Relaxed point defects in Dy3InSe6 (Pnnm)

Each is one defect in a periodic cell, named by the atoms that it adds and removes. Nearby atoms may have rearranged, and its site needn't be the most stable one. Unless it was free, the lattice is the bulk crystal's, which may come from another functional.

One interstitial In atom (Dy36In13Se72, charge +3), loosely relaxed in r2SCAN:
121
Lattice="0 0 11.9841 14.0504 0 0 0 17.2891 0" pbc="T T T"
In 14.047 0.02 0.001
Dy 3.501 1.844 -0.001
Se 6.731 1.8 0.001
Dy 9.677 2.467 0.002
Se 1.597 4.376 0
Se 11.474 4.941 -0.001
Se 8.265 7.17 0
Se 2.766 8.252 0
In 13.869 8.664 -0.001
Se 11.231 8.982 0.001
Se 2.492 12.39 -0.001
Dy 7.577 12.655 0.001
Se 12.441 12.909 0.001
Se 1.547 15.276 0.002
Se 7.305 15.498 -0.001
Dy 10.562 15.463 0.001
Se 9.733 0.336 1.993
Se 1.361 1.537 1.996
Se 4.482 3.734 1.998
Dy 13.505 3.868 1.997
Se 8.627 4.244 1.996
Dy 2.584 6.094 2.038
Dy 10.556 6.731 2.007
Se 13.767 6.836 1.98
Se 0.296 10.448 1.976
Dy 3.391 10.591 2.027
Se 8.566 10.757 1.972
Dy 11.39 11.182 2
Se 5.41 13.071 2.003
Dy 0.511 13.439 1.99
Se 9.576 13.601 1.985
Se 12.681 15.774 2.002
Se 4.304 16.957 2.003
In 7.019 17.274 2.002
Se 5.494 6.643 2.156
In 7.324 8.627 2.522
Dy 3.499 1.824 3.988
Se 6.741 1.783 3.997
Se 12.495 2.035 3.993
Dy 9.703 2.448 3.991
Se 1.592 4.375 4.007
Dy 6.525 4.616 4.045
Se 11.522 4.937 3.99
Se 2.714 8.295 3.995
In 0 8.653 3.992
Se 11.326 8.996 3.97
Se 5.639 10.21 3.979
Se 2.522 12.36 4.019
Dy 7.555 12.573 4.012
Se 12.442 12.902 3.994
Dy 4.365 14.807 4.002
Se 1.56 15.253 3.993
Dy 10.547 15.436 4.001
Se 7.319 15.468 3.998
In -0.001 17.285 3.997
Se 8.471 6.964 4.111
Se 9.743 0.327 5.991
Se 1.366 1.524 5.991
Se 4.469 3.683 5.994
Dy 13.512 3.864 5.992
Se 8.651 4.196 5.991
Dy 2.652 6.134 5.991
Se 5.486 6.553 5.989
Dy 10.728 6.842 5.995
Se 13.766 6.83 5.992
In 6.89 8.702 5.99
Se 0.272 10.459 5.993
Dy 3.436 10.499 5.991
Se 8.558 10.658 5.995
Dy 11.386 11.153 5.991
Se 5.403 13.018 5.993
Dy 0.514 13.425 5.992
Se 9.575 13.56 5.992
Se 12.686 15.762 5.993
Se 4.308 16.947 5.994
In 7.029 17.257 5.993
Dy 6.527 4.617 7.935
Se 8.47 6.965 7.876
Dy 3.5 1.824 7.995
Se 6.742 1.784 7.989
Se 12.495 2.034 7.99
Dy 9.702 2.449 7.999
Se 1.592 4.376 7.976
Se 11.522 4.935 7.994
Se 2.714 8.293 7.99
In -0.001 8.654 7.993
Se 11.325 8.999 8.016
Se 5.639 10.21 8.002
Se 2.522 12.361 7.966
Dy 7.555 12.573 7.976
Se 12.441 12.901 7.992
Dy 4.365 14.805 7.979
Se 1.56 15.253 7.993
Dy 10.547 15.437 7.986
Se 7.318 15.468 7.986
In 0 17.286 7.991
In 7.322 8.629 9.459
Se 5.494 6.641 9.823
Dy 2.582 6.093 9.947
Se 9.734 0.336 9.989
Se 1.361 1.537 9.987
Se 4.481 3.735 9.99
Dy 13.505 3.868 9.987
Se 8.627 4.245 9.986
Dy 10.556 6.733 9.979
Se 13.766 6.835 10.002
Se 0.295 10.45 10.009
Dy 3.389 10.589 9.952
Se 8.566 10.756 10.016
Dy 11.39 11.183 9.987
Se 5.41 13.073 9.984
Dy 0.511 13.44 9.994
Se 9.576 13.601 9.995
Se 12.682 15.774 9.985
Se 4.304 16.957 9.985
In 7.02 17.274 9.983
Se 12.478 2.047 11.983
Dy 6.535 4.641 11.983
In 5.453 7.983 11.982
Se 5.51 10.465 11.98
Dy 4.346 14.821 11.983

One interstitial In atom (Dy36In13Se72, charge +1), loosely relaxed in r2SCAN:
121
Lattice="0 0 11.9841 14.0504 0 0 0 17.2891 0" pbc="T T T"
Se 6.736 1.792 0.001
Se 12.487 2.058 0.001
Dy 9.678 2.506 0.001
Se 1.582 4.381 0.001
In 4.963 7.344 0.001
Se 2.479 8.414 0.001
In 13.806 8.661 0
Se 11.181 8.988 0
Se 5.535 9.959 0.002
Se 2.534 12.37 0.002
Dy 7.569 12.599 0.003
Se 12.443 12.925 0.002
Dy 4.356 14.79 -0.001
Se 1.557 15.264 0.004
Se 7.309 15.479 0.001
Dy 10.568 15.461 0
Se 9.742 0.338 1.988
Se 1.373 1.541 1.995
Se 4.488 3.743 1.989
Dy 13.525 3.893 2.003
Se 8.632 4.252 1.998
Dy 2.671 6.126 1.965
Dy 10.544 6.735 2.015
Se 13.748 6.839 2
Se 0.238 10.49 1.99
Dy 3.438 10.53 2.017
Se 8.577 10.75 1.991
Dy 11.394 11.197 2.011
Se 5.424 12.998 1.974
Dy 0.527 13.427 1.997
Se 9.58 13.61 1.986
Se 12.7 15.782 2
Se 4.312 16.942 1.995
In 7.027 17.276 2.004
In 7.246 8.616 2.324
Se 5.473 6.735 2.578
In 0.026 0.011 3.986
Se 6.75 1.79 3.998
Dy 3.524 1.865 3.982
Se 12.512 2.044 4.001
Dy 9.714 2.471 3.986
Se 1.628 4.398 3.989
Se 11.529 4.934 3.991
Se 2.677 8.336 4.003
In 14.043 8.675 3.992
Se 11.334 9.02 3.982
Se 5.66 10.229 4.007
Se 2.538 12.358 4
Dy 7.562 12.56 4.015
Se 12.439 12.937 4
Dy 4.375 14.788 3.984
Se 1.571 15.252 3.997
Dy 10.557 15.445 3.998
Se 7.314 15.456 3.993
Dy 6.557 4.669 4.052
Se 8.501 7.044 4.09
Se 9.745 0.326 5.989
Se 1.386 1.541 5.991
Se 4.482 3.69 5.994
Dy 13.543 3.888 5.995
Se 8.689 4.212 5.989
Dy 2.686 6.15 5.994
Se 5.505 6.555 5.988
Dy 10.701 6.841 5.995
Se 13.769 6.839 5.99
In 6.938 8.683 5.993
Se 0.258 10.49 5.994
Dy 3.484 10.507 5.993
Se 8.573 10.679 5.995
Dy 11.388 11.172 5.992
Se 5.41 13.05 5.994
Dy 0.529 13.421 5.994
Se 9.58 13.586 5.991
Se 12.703 15.777 5.992
Se 4.312 16.931 5.995
In 7.024 17.258 5.992
Dy 6.556 4.666 7.925
Se 8.496 7.045 7.892
In 0.024 0.009 7.974
Se 6.753 1.788 7.988
Dy 3.525 1.861 7.998
Se 12.512 2.043 7.987
Dy 9.715 2.471 7.996
Se 1.627 4.396 7.994
Se 11.528 4.933 7.992
Se 2.679 8.335 7.982
In 14.043 8.672 7.991
Se 11.333 9.02 8.005
Se 5.66 10.227 7.98
Se 2.54 12.358 7.988
Dy 7.562 12.559 7.975
Se 12.438 12.937 7.987
Dy 4.374 14.786 7.997
Se 1.571 15.252 7.994
Dy 10.557 15.447 7.988
Se 7.315 15.457 7.99
Se 5.472 6.728 9.405
In 7.244 8.614 9.662
Se 9.744 0.338 9.993
Se 1.374 1.542 9.986
Se 4.486 3.742 9.997
Dy 13.526 3.893 9.986
Se 8.63 4.251 9.981
Dy 2.674 6.122 10.021
Dy 10.541 6.735 9.97
Se 13.751 6.838 9.983
Se 0.237 10.488 9.996
Dy 3.439 10.53 9.969
Se 8.575 10.748 10.001
Dy 11.393 11.198 9.975
Se 5.425 13 10.016
Dy 0.526 13.427 9.991
Se 9.579 13.609 9.994
Se 12.7 15.781 9.985
Se 4.313 16.941 9.992
In 7.028 17.273 9.982
In 0.012 0.026 11.971
Dy 3.515 1.87 11.982
Dy 6.471 4.674 11.981
Se 11.479 4.951 11.982
Se 8.192 7.141 11.981

Se in place of one Dy atom (Dy35In12Se73, charge +1), loosely relaxed in r2SCAN:
120
Lattice="0 0 11.9841 14.0504 0 0 0 17.2891 0" pbc="T T T"
Dy 9.662 2.496 -0.001
Se 8.381 7.101 0.002
In 0.019 8.676 -0.001
Se 11.357 8.977 -0.001
Se 5.686 10.152 0.001
Se 2.569 12.364 -0.001
Dy 7.561 12.525 0.001
Se 12.467 12.894 -0.001
Se 1.554 15.263 0
Dy 10.497 15.453 -0.001
Se 1.324 1.6 1.945
Se 4.369 3.733 1.889
In 6.962 0.021 1.97
Se 9.733 0.338 2.01
Dy 13.433 3.902 2.034
Se 8.635 4.266 2.007
Se 5.502 6.561 2.019
Dy 10.508 6.792 1.996
Se 13.837 6.79 1.954
In 7.045 8.637 2.009
Se 0.32 10.45 2.003
Dy 3.547 10.525 1.989
Se 8.612 10.677 1.999
Dy 11.411 11.147 1.996
Se 5.441 13.019 1.989
Dy 0.549 13.397 1.99
Se 9.586 13.575 1.981
Se 12.677 15.749 2.009
Dy 2.711 6.198 2.066
Se 4.297 16.899 2.058
Dy 3.555 1.832 3.961
Se 6.722 1.841 3.985
Se 12.536 2.026 3.989
Dy 9.68 2.482 3.981
Se 1.604 4.384 3.987
Dy 6.538 4.756 4.03
Se 11.505 4.923 3.996
Se 8.41 7.115 4.01
Se 2.745 8.305 4.015
In 0.027 8.632 3.993
Se 11.371 8.962 3.979
Se 5.688 10.163 3.989
Se 2.571 12.354 3.996
Dy 7.578 12.526 3.993
Se 12.462 12.897 3.993
Dy 4.4 14.789 3.982
Se 1.564 15.24 3.991
Dy 10.457 15.433 3.97
Se 7.357 15.482 3.987
In 13.954 17.182 4.113
Se 9.749 0.366 5.987
Se 1.382 1.513 5.989
Se 4.476 3.693 5.99
Dy 13.546 3.89 5.99
Se 8.658 4.258 5.988
Dy 2.671 6.12 5.988
Se 5.483 6.595 5.99
Dy 10.552 6.799 5.994
Se 13.774 6.821 5.991
In 7.035 8.651 5.997
Se 0.308 10.445 5.991
Dy 3.555 10.521 5.991
Se 8.62 10.674 5.995
Dy 11.425 11.142 5.991
Se 5.462 13.017 5.992
Dy 0.563 13.364 5.992
Se 9.59 13.574 5.989
Se 12.652 15.696 5.994
Se 4.321 16.936 5.992
In 7.016 17.287 5.988
In 13.957 17.183 7.877
Dy 3.551 1.827 8.012
Se 6.726 1.842 7.991
Se 12.532 2.024 7.989
Dy 9.678 2.482 7.999
Se 1.604 4.385 7.988
Dy 6.53 4.751 7.957
Se 11.505 4.924 7.985
Se 8.408 7.113 7.975
Se 2.745 8.307 7.964
In 0.029 8.632 7.99
Se 11.372 8.961 8.007
Se 5.69 10.166 7.994
Se 2.569 12.353 7.987
Dy 7.578 12.527 7.992
Se 12.462 12.896 7.99
Dy 4.402 14.79 7.994
Se 1.566 15.241 7.994
Dy 10.455 15.433 8.014
Se 7.356 15.482 7.99
Dy 13.434 3.901 9.942
Dy 2.715 6.197 9.91
Se 4.298 16.899 9.926
In 6.963 0.022 10.005
Se 9.733 0.338 9.966
Se 1.319 1.6 10.025
Se 8.634 4.265 9.97
Se 5.503 6.569 9.965
Dy 10.506 6.793 9.989
Se 13.844 6.787 10.029
In 7.044 8.64 9.981
Se 0.322 10.45 9.981
Dy 3.546 10.526 9.992
Se 8.613 10.676 9.99
Dy 11.413 11.146 9.986
Se 5.44 13.019 9.995
Dy 0.549 13.397 9.994
Se 9.585 13.574 9.997
Se 12.676 15.747 9.974
Se 4.375 3.734 10.078
Se 6.851 1.841 11.98
Se 12.476 2.056 11.981
Se 2.825 2.365 11.98
Se 1.504 4.457 11.976
Dy 6.479 4.714 11.98
Se 11.49 4.954 11.981
Se 2.741 8.28 11.981
Dy 4.383 14.85 11.981
Se 7.329 15.474 11.98
In 13.957 17.235 11.982

Se in place of one Dy atom (Dy35In12Se73, charge -1), loosely relaxed in r2SCAN:
120
Lattice="0 0 11.9841 14.0504 0 0 0 17.2891 0" pbc="T T T"
Se 2.725 8.3 0.001
In 0.009 8.657 0.009
Se 2.497 12.293 0.038
In 13.996 0.066 0.083
Se 3.638 14.42 0.852
In 7.024 17.227 1.933
Se 9.75 0.384 2.009
Se 1.344 1.529 1.989
Se 4.461 3.696 1.981
Dy 13.507 3.917 1.991
Se 8.626 4.274 1.982
Dy 2.664 6.124 1.985
Se 5.473 6.604 1.987
Dy 10.549 6.81 1.988
Se 13.767 6.844 2
In 7.075 8.632 1.981
Dy 3.559 10.399 2.038
Se 0.289 10.471 2.007
Se 8.593 10.709 1.979
Dy 11.4 11.189 1.992
Se 5.456 12.844 2.015
Dy 0.594 13.465 1.994
Se 9.585 13.59 2.01
Se 12.684 15.781 2.01
Se 4.319 16.993 1.98
Dy 4.322 14.742 3.873
In 14.019 0.019 4.042
Dy 3.529 1.818 3.994
Se 6.736 1.8 3.954
Se 12.481 2.075 3.99
Dy 9.668 2.512 3.982
Se 1.599 4.384 3.985
Dy 6.478 4.729 3.976
Se 11.497 4.967 3.985
Se 8.395 7.108 3.982
Se 2.719 8.287 3.995
In 14.049 8.662 4.001
Se 11.336 9.01 3.991
Se 5.697 10.149 4.008
Se 2.55 12.325 3.975
Dy 7.578 12.54 4.018
Se 12.469 12.926 3.988
Se 1.536 15.274 4.029
Se 7.294 15.458 3.97
Dy 10.515 15.458 3.995
In 6.99 0.001 5.973
Se 9.723 0.355 5.966
Se 1.358 1.541 5.991
Se 4.472 3.684 5.98
Dy 13.513 3.906 5.988
Se 8.627 4.271 5.971
Dy 2.669 6.124 5.99
Se 5.476 6.58 5.974
Dy 10.55 6.812 5.985
Se 13.771 6.84 5.992
In 7.046 8.623 5.974
Se 0.296 10.475 5.997
Dy 3.543 10.527 5.986
Se 8.605 10.683 5.996
Dy 11.4 11.173 5.98
Se 5.4 13.04 5.979
Dy 0.545 13.41 5.979
Se 9.583 13.598 5.985
Se 12.669 15.772 6.009
Se 4.306 16.919 5.965
Se 5.697 10.136 7.944
In 0.011 0.016 8.014
Dy 3.534 1.81 7.999
Se 6.777 1.825 7.978
Se 12.489 2.06 7.975
Dy 9.673 2.506 7.978
Se 1.597 4.398 7.986
Dy 6.49 4.735 7.972
Se 11.5 4.966 7.979
Se 8.405 7.117 7.975
Se 2.737 8.299 7.981
In 0.035 8.66 7.993
Se 11.369 9.021 7.999
Se 2.561 12.356 7.984
Dy 7.521 12.525 7.994
Se 12.452 12.919 7.978
Se 1.56 15.25 7.958
Se 7.329 15.473 7.968
Dy 10.515 15.46 7.99
Dy 4.391 14.791 8.093
Se 9.733 0.378 9.95
Dy 3.641 10.548 9.932
Dy 0.509 13.402 9.923
Se 4.281 17.044 9.929
Se 1.328 1.546 10
Se 4.461 3.72 9.977
Dy 13.506 3.914 9.973
Se 8.629 4.28 9.972
Dy 2.667 6.143 9.984
Se 5.479 6.602 9.964
Dy 10.55 6.818 9.977
Se 13.771 6.851 9.981
In 7.053 8.635 9.985
Se 0.358 10.49 10.014
Se 8.599 10.687 9.986
Dy 11.392 11.171 9.992
Se 5.455 12.989 9.956
Se 9.599 13.577 9.956
Se 12.701 15.79 10.012
In 6.953 17.238 9.998
Se 1.482 15.277 11.812
Dy 3.531 1.807 11.936
Dy 7.503 12.572 11.935
Se 6.746 1.832 11.969
Se 12.452 2.098 11.979
Dy 9.64 2.498 11.967
Se 1.592 4.393 11.974
Dy 6.478 4.748 11.97
Se 11.493 4.981 11.97
Se 8.398 7.111 11.975
Se 11.348 9.012 11.981
Se 5.681 10.142 11.969
Se 12.461 12.919 11.978
Se 7.507 15.481 11.959
Dy 10.486 15.453 11.979

Se in place of one Dy atom (Dy35In12Se73, charge -3), loosely relaxed in r2SCAN:
120
Lattice="0 0 11.9841 14.0504 0 0 0 17.2891 0" pbc="T T T"
Se 6.786 1.866 0.022
Se 12.493 2.007 0.014
Dy 9.675 2.484 0.013
Se 1.583 4.367 0.009
Dy 6.488 4.758 0.009
Se 11.497 4.925 0.009
Se 8.396 7.114 0.016
Se 2.697 8.231 0.017
In 14.042 8.648 0.018
Se 11.332 8.992 0.007
Se 5.655 10.105 0.041
Se 2.439 12.153 0.008
Dy 7.467 12.58 0.048
Se 12.455 12.9 0.006
Se 1.584 15.24 0.047
Se 7.599 15.526 0.014
Dy 10.521 15.457 0.011
In 14.04 17.206 0.018
Se 9.733 0.391 2.034
Se 1.339 1.53 2.016
Se 4.46 3.712 2
Dy 13.502 3.868 2.004
Se 8.643 4.289 2.004
Dy 2.657 6.116 2.009
Se 5.471 6.595 2.013
Dy 10.539 6.797 2.008
Se 13.747 6.807 2.002
In 7.007 8.662 2.02
Se 0.255 10.439 2.034
Dy 3.538 10.57 1.994
Se 8.594 10.689 1.987
Dy 11.395 11.175 2.007
Se 5.459 12.995 2.037
Dy 0.578 13.414 1.968
Se 9.587 13.584 2.027
Se 4.303 17.052 2.031
In 6.959 17.246 1.978
Se 12.648 15.748 2.051
Dy 4.399 14.796 3.878
Dy 3.539 1.795 3.974
Se 6.796 1.852 3.999
Se 12.479 2.042 4.009
Dy 9.674 2.512 4.004
Se 1.587 4.386 4.003
Dy 6.49 4.746 3.997
Se 11.496 4.949 4.005
Se 8.389 7.116 3.997
Se 2.714 8.282 4.003
In 14.047 8.634 3.999
Se 11.327 8.991 4.012
Se 5.68 10.139 4.039
Se 2.556 12.347 4.011
Dy 7.518 12.53 3.981
Se 12.468 12.894 4.008
Se 1.569 15.242 4.013
Se 7.333 15.484 4.023
Dy 10.498 15.467 4.006
In 14.045 17.277 3.979
In 6.986 0.031 6.012
Se 9.726 0.357 6.008
Se 1.341 1.53 5.979
Se 4.477 3.714 5.972
Dy 13.505 3.887 5.991
Se 8.639 4.296 5.995
Dy 2.666 6.128 5.988
Se 5.477 6.594 6.001
Dy 10.526 6.803 5.998
Se 13.75 6.823 5.993
In 7.022 8.654 5.998
Se 0.297 10.448 6
Dy 3.533 10.538 6.008
Se 8.617 10.681 5.978
Dy 11.414 11.172 6.005
Se 5.421 13.045 5.991
Dy 0.554 13.404 6.008
Se 9.595 13.598 6.002
Se 12.674 15.766 5.996
Se 4.314 16.969 5.994
Dy 7.596 12.528 7.943
Dy 3.462 1.93 7.979
Se 6.819 1.869 7.994
Se 12.483 2.049 7.975
Dy 9.678 2.521 8.003
Se 1.579 4.403 7.985
Dy 6.491 4.755 7.998
Se 11.498 4.956 7.996
Se 8.395 7.117 7.998
Se 2.705 8.266 7.99
In 14.03 8.628 7.992
Se 11.324 8.99 7.994
Se 5.684 10.127 7.979
Se 2.556 12.321 8.016
Se 12.479 12.902 8.003
Se 1.56 15.247 7.977
Se 7.306 15.471 8.019
Dy 10.523 15.461 8.005
In 0.002 17.286 8
Dy 4.39 14.814 8.111
Se 4.293 0.054 9.88
Se 5.469 12.572 9.885
Se 9.742 0.389 9.968
Se 1.302 1.551 9.981
Se 4.45 3.768 10.004
Dy 13.493 3.872 9.998
Se 8.639 4.291 9.999
Dy 2.656 6.124 9.999
Se 5.482 6.626 9.993
Dy 10.534 6.791 10
Se 13.747 6.815 10.002
In 7.059 8.654 10.012
Se 0.267 10.428 9.974
Dy 3.414 10.393 10.026
Se 8.606 10.697 10.017
Dy 11.4 11.18 9.992
Dy 0.631 13.433 10.037
Se 9.581 13.581 9.969
Se 12.667 15.751 9.967
In 6.967 17.268 10.039
Se 4.555 14.567 10.736
Dy 3.493 1.822 11.977

Se in place of one Dy atom (Dy35In12Se73, charge -2, atomic moments summing to 0.7 μB), relaxed in r2SCAN:
120
Lattice="0 0 11.9841 14.0504 0 0 0 17.2891 0" pbc="T T T"
Dy 3.518 1.804 0.003
Se 6.777 1.853 0.016
Se 12.479 2.042 0.006
Dy 9.667 2.496 0.014
Se 1.59 4.372 0.004
Dy 6.486 4.754 0.007
Se 11.497 4.948 0.009
Se 8.4 7.114 0.011
Se 2.712 8.252 0.006
In 0.001 8.651 0.002
Se 11.339 9.004 0.001
Se 5.674 10.123 0.03
Se 2.436 12.137 0.015
Se 12.468 12.911 0.001
Dy 10.492 15.456 0.004
Dy 7.509 12.57 0.069
Se 1.582 15.264 0.078
Se 9.729 0.375 2.023
Se 1.337 1.536 1.997
Se 4.464 3.711 1.997
Dy 13.505 3.887 2.002
Se 8.64 4.284 2.004
Dy 2.663 6.121 2.001
Se 5.477 6.595 2.013
Dy 10.544 6.805 2.007
Se 13.76 6.825 1.997
In 7.033 8.645 2.01
Se 0.284 10.451 2.014
Dy 3.585 10.533 2.029
Se 8.604 10.682 2.006
Dy 11.404 11.171 2
Se 5.463 12.981 2.037
Dy 0.563 13.406 1.993
Se 9.594 13.584 2.022
Se 12.675 15.76 2.01
Se 4.295 17.046 2.043
In 6.954 17.234 1.971
Dy 4.399 14.79 3.882
In 0.006 -0.001 3.975
Dy 3.539 1.801 3.972
Se 6.791 1.832 3.997
Se 12.481 2.046 4.001
Dy 9.672 2.506 4.005
Se 1.593 4.387 3.997
Dy 6.493 4.738 4
Se 11.5 4.955 4.002
Se 8.396 7.116 4.003
Se 2.724 8.286 3.999
In 0.009 8.638 3.997
Se 11.345 9 4.003
Se 5.696 10.137 4.045
Se 2.563 12.345 4.002
Dy 7.521 12.527 3.99
Se 12.469 12.908 3.998
Se 1.569 15.242 4.006
Se 7.335 15.477 4.015
Dy 10.509 15.472 3.998
In 6.985 0.012 6.008
Se 9.725 0.351 6.011
Se 1.348 1.534 5.981
Se 4.482 3.702 5.976
Dy 13.509 3.893 5.988
Se 8.641 4.289 5.996
Dy 2.67 6.123 5.988
Se 5.48 6.589 6.004
Dy 10.537 6.805 5.998
Se 13.763 6.827 5.993
In 7.035 8.644 6.008
Se 0.302 10.455 5.993
Dy 3.542 10.529 6
Se 8.614 10.689 5.992
Dy 11.415 11.176 5.997
Se 5.408 13.052 6.015
Dy 0.552 13.402 5.993
Se 9.599 13.601 6
Se 12.68 15.772 5.982
Se 4.311 16.946 6.002
Dy 7.592 12.548 7.948
In 14.044 0.013 7.985
Se 6.801 1.847 7.998
Dy 3.497 1.889 7.976
Se 12.482 2.06 7.978
Dy 9.677 2.523 7.998
Se 1.59 4.393 7.987
Dy 6.491 4.745 7.998
Se 11.502 4.962 7.995
Se 8.397 7.116 8.001
Se 2.717 8.275 7.987
In 14.04 8.639 7.987
Se 11.331 9.004 7.991
Se 5.691 10.156 7.99
Se 2.563 12.319 8.008
Se 12.487 12.913 7.997
Se 1.547 15.258 7.95
Se 7.284 15.463 8.02
Dy 10.542 15.459 7.994
Dy 4.336 14.797 8.144
Se 4.325 17.229 9.89
Se 9.751 0.382 9.966
Se 1.322 1.539 9.984
Se 4.46 3.738 10.002
Dy 13.501 3.888 9.993
Se 8.638 4.285 9.997
Dy 2.665 6.119 9.996
Se 5.483 6.617 9.989
Dy 10.545 6.8 9.997
Se 13.761 6.823 9.992
In 7.065 8.651 10.008
Se 0.282 10.443 9.968
Dy 3.484 10.384 9.988
Se 8.597 10.714 10.012
Dy 11.408 11.189 9.989
Se 5.463 12.736 9.964
Dy 0.65 13.443 10.011
Se 9.591 13.59 9.966
Se 12.69 15.761 9.975
In 7.007 17.275 10.031
Se 3.967 14.411 10.947
Se 7.505 15.492 11.978
In 14.028 17.265 11.971

Se in place of one In atom (Dy36In11Se73, charge +1), relaxed in r2SCAN:
120
Lattice="0 0 11.9841 14.0504 0 0 0 17.2891 0" pbc="T T T"
In -0.001 -0.001 -0.001
Se 6.73 1.818 0
Dy 9.668 2.503 0.002
Se 11.493 4.933 0
Se 8.408 7.149 0.001
Se 11.405 8.977 0
Se 2.554 12.351 -0.001
Dy 7.561 12.538 0.003
Se 12.448 12.918 0.001
Se 1.57 15.256 0.003
Dy 10.536 15.444 0.002
Se 7.317 15.469 0
In 7.024 0 1.998
Se 9.737 0.353 1.998
Se 1.36 1.523 1.998
Se 4.467 3.694 2.002
Dy 13.504 3.862 1.98
Se 8.62 4.267 1.995
Dy 2.657 6.116 2.003
Se 5.455 6.603 1.977
Dy 10.524 6.778 2
Se 13.768 6.857 1.957
In 7.023 8.644 2.014
Se 0.278 10.427 1.959
Dy 3.523 10.504 1.997
Se 8.593 10.683 1.985
Dy 11.392 11.174 2.003
Se 5.425 13.023 1.998
Dy 0.544 13.421 1.985
Se 9.579 13.592 2
Se 12.691 15.764 2.001
Se 4.312 16.935 2
In -0.001 -0.001 3.997
Dy 3.513 1.837 3.993
Se 6.734 1.819 3.997
Se 12.483 2.044 3.994
Dy 9.675 2.51 3.995
Se 1.574 4.403 3.983
Dy 6.479 4.752 3.991
Se 11.514 4.963 3.983
Se 8.377 7.118 3.993
Se 2.705 8.293 3.986
In 14.048 8.644 4.011
Se 11.34 8.995 3.987
Se 5.669 10.172 3.992
Se 2.527 12.32 3.98
Dy 7.569 12.536 3.995
Se 12.473 12.885 3.987
Dy 4.376 14.781 3.993
Se 1.567 15.243 4
Dy 10.535 15.449 3.996
Se 7.316 15.47 3.995
In 7.024 -0.001 5.992
Se 9.739 0.353 5.989
Se 1.358 1.533 5.992
Se 4.453 3.699 5.993
Dy 13.504 3.883 5.99
Se 8.634 4.27 5.992
Dy 2.65 6.136 5.991
Se 5.457 6.599 5.988
Dy 10.529 6.798 5.992
Se 13.752 6.825 5.99
In 7.023 8.644 5.991
Se 0.294 10.462 5.992
Dy 3.516 10.49 5.991
Se 8.588 10.689 5.995
Dy 11.395 11.152 5.993
Se 5.412 13.018 5.991
Dy 0.542 13.403 5.993
Se 9.593 13.588 5.99
Se 12.69 15.755 5.992
Se 4.31 16.935 5.995
In 14.049 -0.001 7.986
Dy 3.512 1.837 7.988
Se 6.732 1.817 7.989
Se 12.479 2.044 7.983
Dy 9.671 2.507 7.991
Se 1.572 4.403 7.997
Dy 6.477 4.751 7.988
Se 11.519 4.967 8.002
Se 8.377 7.115 7.992
Se 2.704 8.294 7.995
In 14.047 8.643 7.969
Se 11.34 8.993 7.995
Se 5.668 10.17 7.99
Se 2.532 12.322 8.001
Dy 7.567 12.536 7.992
Se 12.473 12.885 7.999
Dy 4.372 14.778 7.988
Se 1.564 15.242 7.99
Dy 10.534 15.45 7.991
Se 7.312 15.469 7.987
Se 9.736 0.352 9.984
Se 1.357 1.523 9.982
Se 4.467 3.695 9.984
Dy 13.502 3.863 9.998
Se 8.621 4.266 9.985
Dy 2.657 6.115 9.979
Se 5.455 6.605 9.999
Dy 10.522 6.78 9.986
Se 13.767 6.858 10.024
In 7.024 8.644 9.972
Se 0.274 10.428 10.026
Dy 3.526 10.507 9.982
Se 8.592 10.684 10.007
Dy 11.39 11.172 9.979
Se 5.427 13.022 9.988
Dy 0.543 13.423 10.003
Se 9.579 13.593 9.982
Se 12.689 15.764 9.985
Se 4.311 16.934 9.986
In 7.023 17.287 9.986
Dy 3.511 1.843 11.982
Se 12.477 2.03 11.981
Se 1.597 4.371 11.981
Dy 6.486 4.749 11.981
Se 2.637 8.311 11.982
Se 14.044 8.642 11.981
Se 5.638 10.139 11.983
Dy 4.38 14.784 11.981
